Relaxed point defects in PbZrO3 (Pbam)

Each is one defect in a periodic cell, named by the atoms that it adds and removes. Nearby atoms may have rearranged, and its site needn't be the most stable one. Unless it was free, the lattice is the bulk crystal's, which may come from another functional.

V in place of one Zr atom (O48Pb16VZr15, charge +1), loosely relaxed in r2SCAN:
80
Lattice="-5.9167 0 8.221 5.9167 0 8.221 0 11.8255 0" pbc="T T T"
O 0.297 3.091 1.843
O -0.167 8.962 1.787
V 1.292 4.532 2.081
O 0.088 5.791 2.138
O 0.05 0.088 2.399
O 1.537 4.248 3.903
Pb 1.136 1.486 4.142
O -1.322 1.873 4.099
Pb -1.819 4.42 4.116
Pb 1.809 7.344 4.089
O -1.634 7.708 4.099
O 1.325 9.982 4.108
Pb -1.118 10.333 4.2
O 0.036 0.032 5.762
O 2.926 5.918 5.791
O -2.961 5.892 5.863
O 0.038 5.949 5.997
O -2.908 11.791 6.014
O 2.99 11.818 6.028
Zr 1.431 4.465 6.15
Zr -1.538 1.489 6.171
Zr 4.396 1.487 6.164
Zr -1.417 7.357 6.172
Zr -4.366 10.365 6.166
Zr 1.555 10.366 6.167
O 0.207 2.818 6.31
O 3.118 3.091 6.292
O -2.804 3.066 6.437
O -3.179 8.691 6.36
O 2.771 8.728 6.418
O -0.227 9.048 6.353
O -1.16 1.155 8.216
Pb 1.203 1.555 8.199
Pb 4.172 4.362 8.208
O 1.752 4.716 8.19
O 4.138 7.002 8.217
O -1.761 7.086 8.214
Pb 1.741 7.43 8.182
Pb -1.214 10.286 8.229
Pb 4.744 10.274 8.183
O -4.719 10.679 8.216
O 1.168 10.684 8.215
O 4.758 1.278 8.252
Pb -4.679 1.62 8.273
Pb -4.169 7.424 8.254
Pb -1.837 4.397 8.389
O -4.217 4.664 8.384
O -3.141 8.723 10.041
O 2.823 8.741 9.997
O -0.149 8.948 10.014
O 0.216 2.793 10.062
O 3.177 3.109 10.077
O -2.763 3.077 10.157
Zr -1.526 1.437 10.286
Zr 4.333 1.416 10.296
Zr 1.429 4.448 10.289
Zr -1.423 7.381 10.27
Zr 4.418 7.421 10.261
Zr 1.516 10.342 10.283
Zr -4.375 10.362 10.281
O 2.936 0.015 10.406
O -0.075 5.831 10.393
O -2.917 11.78 10.425
O -3.046 5.835 10.488
O 2.964 5.9 10.615
O 0.001 11.783 10.662
Pb -1.865 4.374 12.144
Pb 1.145 1.484 12.339
O -1.277 1.824 12.336
O -1.656 7.681 12.314
O 1.347 9.955 12.328
O 1.616 4.096 12.36
Pb 1.792 7.372 12.443
Pb -1.154 10.38 12.377
O -0.002 11.805 14.021
O 0.04 5.927 14.304
Zr 1.429 4.435 14.42
Zr -1.428 7.337 14.372
O 0.212 2.799 14.632
O -0.206 8.993 14.611

V in place of one Zr atom (O48Pb16VZr15, charge -1, atomic moments summing to 1.8 μB), loosely relaxed in r2SCAN:
80
Lattice="-5.9167 0 8.221 5.9167 0 8.221 0 11.8255 0" pbc="T T T"
O -0.169 8.975 1.792
O 0.242 2.854 1.882
V 1.448 4.444 2.056
Zr -1.37 7.326 2.054
O 0.063 5.885 2.184
O -0.004 0 2.417
Pb 1.148 1.636 4.018
Pb 1.732 7.226 4.024
O -1.321 1.846 4.109
O 1.582 4.143 4.125
Pb -1.769 4.441 4.086
O -1.614 7.72 4.104
O 1.313 9.971 4.106
Pb -1.127 10.38 4.127
O -2.953 5.901 5.802
O 2.931 5.934 5.803
O -0.015 11.807 5.805
O -0.006 5.919 6.026
O -2.948 11.81 5.99
O 2.985 11.806 6.046
Zr 1.541 10.364 6.141
Zr -1.533 1.464 6.166
Zr 4.383 1.47 6.17
Zr 1.411 4.448 6.169
Zr -1.425 7.38 6.171
Zr -4.373 10.356 6.186
O 0.189 2.804 6.395
O -2.784 3.071 6.394
O 3.139 3.09 6.375
O -3.164 8.71 6.363
O -0.189 9.002 6.419
O 2.792 8.762 6.465
O -1.188 1.15 8.228
O 4.745 1.196 8.225
Pb 1.198 1.543 8.21
Pb 4.194 4.394 8.233
O -4.189 4.699 8.205
O 1.798 4.752 8.227
O 4.149 7.026 8.22
O -1.791 7.052 8.217
Pb 1.768 7.454 8.225
Pb -1.191 10.289 8.215
Pb 4.725 10.271 8.217
O -4.724 10.672 8.219
O 1.174 10.691 8.223
Pb -4.686 1.69 8.279
Pb -1.853 4.389 8.29
Pb -4.193 7.343 8.274
O 0.183 2.817 10.039
O -3.15 8.713 10.038
O 2.793 8.741 10.034
O -0.178 8.985 10.02
O -2.826 3.09 10.122
O 3.163 3.102 10.052
Zr -1.538 1.462 10.284
Zr 4.388 1.472 10.269
Zr 1.415 4.45 10.28
Zr -1.424 7.38 10.279
Zr -4.376 10.35 10.276
Zr 1.549 10.36 10.277
O 2.957 0.017 10.418
O -0.013 5.904 10.404
O -2.947 11.812 10.419
O -3.004 5.867 10.569
O 2.977 5.905 10.634
O -0.007 11.82 10.654
O -1.323 1.825 12.332
O 1.64 4.074 12.319
Pb -1.902 4.385 12.254
Pb 1.837 7.418 12.342
O -1.646 7.709 12.315
O 1.324 9.985 12.325
Pb 1.158 1.48 12.357
Pb -1.14 10.362 12.356
O -0.003 11.816 13.988
O 0.006 5.936 14.256
Zr 1.416 4.461 14.374
Zr -1.442 7.375 14.361
O 0.19 2.812 14.599
O -0.213 9.02 14.603

V in place of one Zr atom (O48Pb16VZr15, charge -3, atomic moments summing to 2 μB), loosely relaxed in r2SCAN:
80
Lattice="-5.9167 0 8.221 5.9167 0 8.221 0 11.8255 0" pbc="T T T"
O 0.143 2.82 1.922
Zr -1.383 7.366 2.027
O -0.25 9.077 1.985
V 1.472 4.444 2.078
O -0.11 5.848 2.316
O 0.056 0.047 2.376
Pb 1.13 1.574 3.924
Pb -1.475 4.56 3.896
O -1.32 1.795 4.123
O 1.569 4.132 4.139
O -1.681 7.748 4.119
O 1.438 10.025 4.081
Pb -1.192 10.191 4.134
Pb 1.772 7.408 4.266
O -2.893 5.829 5.693
O 3.007 5.871 5.84
O 0.122 0.102 5.899
O 0.046 5.994 5.991
O -0.275 9.115 6.077
Zr 1.516 10.392 6.131
O 3.069 11.721 6.123
O -2.893 11.751 6.073
Zr -1.54 1.453 6.161
Zr 4.4 1.454 6.158
Zr 1.417 4.447 6.16
Zr -1.509 7.353 6.23
Zr -4.373 10.348 6.202
O 2.664 8.626 6.283
O -2.868 3 6.414
O 3.08 3.025 6.427
O -3.158 8.707 6.434
O 0.106 2.904 6.475
O -1.213 1.149 8.222
O 4.72 1.138 8.226
Pb 1.139 1.558 8.155
Pb 4.177 4.36 8.205
O -4.285 4.571 8.224
O 1.784 4.778 8.221
O 4.172 7.115 8.22
Pb 1.655 7.434 8.21
O -0.986 7.674 8.22
Pb -1.23 10.084 8.203
O 1.179 10.383 8.221
Pb 4.692 10.369 8.217
O -4.818 10.648 8.222
Pb -4.712 1.78 8.303
Pb -1.943 4.395 8.3
Pb -4.21 7.116 8.338
O 0.156 2.85 9.948
O -3.116 8.75 9.949
O 3.132 3.088 10.038
O -2.802 3.047 10.127
O 2.717 8.666 10.129
Zr -1.52 1.431 10.255
Zr 4.383 1.453 10.283
Zr 1.409 4.433 10.283
Zr -1.46 7.379 10.256
Zr 1.529 10.339 10.301
Zr -4.38 10.351 10.252
O -2.956 5.908 10.407
O 0.012 5.94 10.373
O -0.246 9.117 10.372
O -2.932 11.796 10.394
O 2.979 11.791 10.353
O 0.077 0.071 10.637
O 2.965 5.881 10.677
Pb -1.935 4.369 12.179
Pb 1.166 1.408 12.338
O -1.303 1.847 12.33
O 1.404 4.044 12.306
Pb 1.834 7.38 12.256
O -1.678 7.691 12.326
Pb -1.164 10.227 12.328
O 1.438 10.066 12.372
O 0.078 0.074 14.022
Zr 1.445 4.419 14.304
O 0.091 5.989 14.304
Zr -1.404 7.352 14.398
O -0.293 9.097 14.489
O 0.095 2.884 14.671

V in place of one Zr atom (O48Pb16VZr15, charge -2, atomic moments summing to 2.7 μB), loosely relaxed in r2SCAN:
80
Lattice="-5.9167 0 8.221 5.9167 0 8.221 0 11.8255 0" pbc="T T T"
O -0.17 8.995 1.773
O 0.178 2.745 1.898
Zr -1.39 7.355 2.059
O 0.025 5.978 2.207
O -0.034 11.786 2.424
Pb 1.157 1.686 3.922
Pb 1.688 7.195 3.987
O -1.335 1.832 4.112
Pb -1.745 4.474 4.057
O -1.621 7.74 4.114
O 1.3 9.962 4.108
Pb -1.143 10.403 4.122
O 1.589 4.135 4.15
O -2.939 5.891 5.766
O 2.94 5.934 5.785
O -0.031 11.784 5.819
O -0.006 5.912 6.019
O -2.955 11.813 5.993
O 2.989 11.803 6.036
Zr 1.543 10.367 6.133
Zr -1.525 1.462 6.159
Zr 4.38 1.474 6.169
Zr 1.423 4.444 6.183
Zr -1.432 7.38 6.179
Zr -4.37 10.347 6.2
O 0.186 2.81 6.416
O -2.78 3.063 6.406
O 3.144 3.09 6.405
O -3.165 8.705 6.36
O -0.174 8.983 6.436
O 2.798 8.77 6.471
O -1.178 1.132 8.227
O 4.731 1.164 8.214
Pb 1.211 1.536 8.21
O -4.174 4.724 8.169
O 1.81 4.776 8.235
O 4.142 7.018 8.214
O -1.787 7.051 8.217
Pb 1.766 7.461 8.21
Pb -1.193 10.288 8.205
Pb 4.712 10.284 8.219
O -4.725 10.69 8.221
O 1.174 10.701 8.219
Pb -4.683 1.689 8.298
Pb -1.857 4.37 8.292
Pb 4.207 4.406 8.26
Pb -4.203 7.289 8.351
O 0.183 2.819 10.022
O 3.145 3.091 10.03
O -3.138 8.737 10.038
O 2.768 8.741 10.019
O -0.18 9.01 10.005
O -2.797 3.036 10.103
Zr -1.525 1.447 10.282
Zr 4.38 1.47 10.26
V -4.439 4.443 10.269
Zr 1.42 4.446 10.282
Zr -1.415 7.388 10.288
Zr -4.379 10.348 10.278
Zr 1.54 10.36 10.278
O 2.942 0.001 10.428
O 0.006 5.915 10.41
O -2.958 11.814 10.43
O 2.973 5.899 10.646
O -2.958 5.951 10.581
O 0 11.814 10.67
Pb -1.919 4.384 12.221
O -1.31 1.826 12.336
O 1.645 4.055 12.31
O -1.599 7.737 12.322
O 1.314 9.978 12.333
Pb 1.177 1.471 12.37
Pb 1.834 7.423 12.365
Pb -1.151 10.349 12.372
O 0.002 11.818 13.986
O 0.018 5.944 14.246
Zr 1.428 4.459 14.358
Zr -1.446 7.376 14.358
O 0.191 2.816 14.608
O -0.215 9.027 14.612

V in place of one Zr atom (O48Pb16VZr15, atomic moments summing to 0.9 μB), loosely relaxed in r2SCAN:
80
Lattice="-5.9167 0 8.221 5.9167 0 8.221 0 11.8255 0" pbc="T T T"
O -0.119 8.9 1.768
O 0.277 2.89 1.937
V 1.303 4.585 2.079
O 0.038 5.769 2.14
O -0.014 11.806 2.392
Pb 1.161 1.684 3.931
O 1.55 4.175 4.004
O -1.327 1.832 4.104
Pb -1.83 4.438 4.071
Pb 1.805 7.412 4.147
O -1.629 7.683 4.105
O 1.334 9.957 4.114
Pb -1.132 10.434 4.204
O 2.965 5.886 5.824
O 0.014 11.81 5.818
O -2.933 5.86 5.862
O 0.065 5.98 6.031
O -2.859 11.755 5.983
Zr 1.424 4.456 6.128
O 3.07 11.741 6.062
Zr -1.508 1.498 6.165
Zr 4.401 1.49 6.166
Zr -1.415 7.362 6.174
Zr -4.354 10.403 6.172
Zr 1.551 10.4 6.156
O 3.086 3.048 6.345
O -3.217 8.661 6.324
O 0.174 2.837 6.363
O -2.827 3.036 6.425
O 2.724 8.683 6.369
O -0.212 9.016 6.39
O -1.159 1.148 8.225
O 4.75 1.242 8.233
Pb 1.219 1.574 8.189
Pb 4.145 4.389 8.211
O 1.752 4.723 8.202
O 4.144 7.015 8.214
O -1.778 7.1 8.215
Pb 1.723 7.448 8.173
Pb -1.17 10.3 8.209
Pb 4.765 10.309 8.211
O -4.683 10.583 8.214
O 1.194 10.669 8.221
Pb -4.654 1.792 8.302
O -4.271 4.534 8.328
Pb -4.187 7.49 8.273
Pb -1.872 4.418 8.379
O 2.844 8.764 9.993
O -0.125 8.925 10.008
O 0.23 2.777 10.072
O 3.161 3.104 10.068
O -3.134 8.721 10.06
O -2.77 3.057 10.161
Zr -1.516 1.425 10.282
Zr 4.369 1.456 10.266
Zr 1.412 4.47 10.277
Zr -1.426 7.398 10.267
Zr 4.41 7.436 10.273
Zr -4.379 10.372 10.291
Zr 1.537 10.359 10.286
O 2.936 0.032 10.411
O -0.111 5.815 10.383
O -2.955 11.814 10.428
O -3.054 5.817 10.475
O 2.971 5.882 10.594
O -0.004 11.767 10.654
Pb -1.894 4.407 12.147
Pb 1.152 1.519 12.316
O -1.292 1.809 12.333
O 1.625 4.089 12.341
O -1.665 7.667 12.314
O 1.355 9.949 12.328
Pb -1.139 10.377 12.421
Pb 1.784 7.419 12.508
O 0.029 11.811 14.01
O 0.081 5.983 14.278
Zr 1.426 4.45 14.404
Zr -1.431 7.345 14.384
O 0.175 2.829 14.592
O -0.237 9.024 14.569
